Relaxed point defects in TaTi5Pd8 (Pmmm)

Each is one defect in a periodic cell, named by the atoms that it adds and removes. Nearby atoms may have rearranged, and its site needn't be the most stable one. Unless it was free, the lattice is the bulk crystal's, which may come from another functional.

One interstitial C atom (CPd16Ta2Ti10), relaxed in r2SCAN with the lattice free:
29
Lattice="-3.2966 -3.1405 0 0 3.1408 -21.2501 0 0.0006 -42.5003" pbc="T T T"
Ti -1.641 1.563 -61.737
Pd -3.289 -0.007 -60.58
Pd -1.641 1.563 -58.877
Ti -3.289 -0.007 -57.504
Pd -1.641 1.563 -56.134
Pd -3.289 -0.007 -54.498
Ti -1.641 1.563 -53.125
Pd -3.289 -0.007 -51.754
Pd -1.641 1.563 -50.112
Ti -3.289 -0.007 -48.748
Pd -1.641 1.563 -47.364
Pd -3.289 -0.007 -45.672
Ti -1.641 1.563 -44.333
Ta -3.289 -0.007 -42.501
Ti -1.641 1.563 -40.669
Pd -3.289 -0.007 -39.33
Pd -1.641 1.563 -37.638
Ti -3.289 -0.007 -36.254
Pd -1.641 1.563 -34.89
Pd -3.289 -0.008 -33.248
Ti -1.641 1.563 -31.877
Pd -3.289 -0.008 -30.504
Pd -1.641 1.563 -28.868
Ti -3.289 -0.008 -27.498
Pd -1.641 1.563 -26.125
Pd -3.289 -0.008 -24.422
Ti -1.641 1.563 -23.265
Ta -3.289 -0.008 -21.251
C -1.641 1.563 -21.251
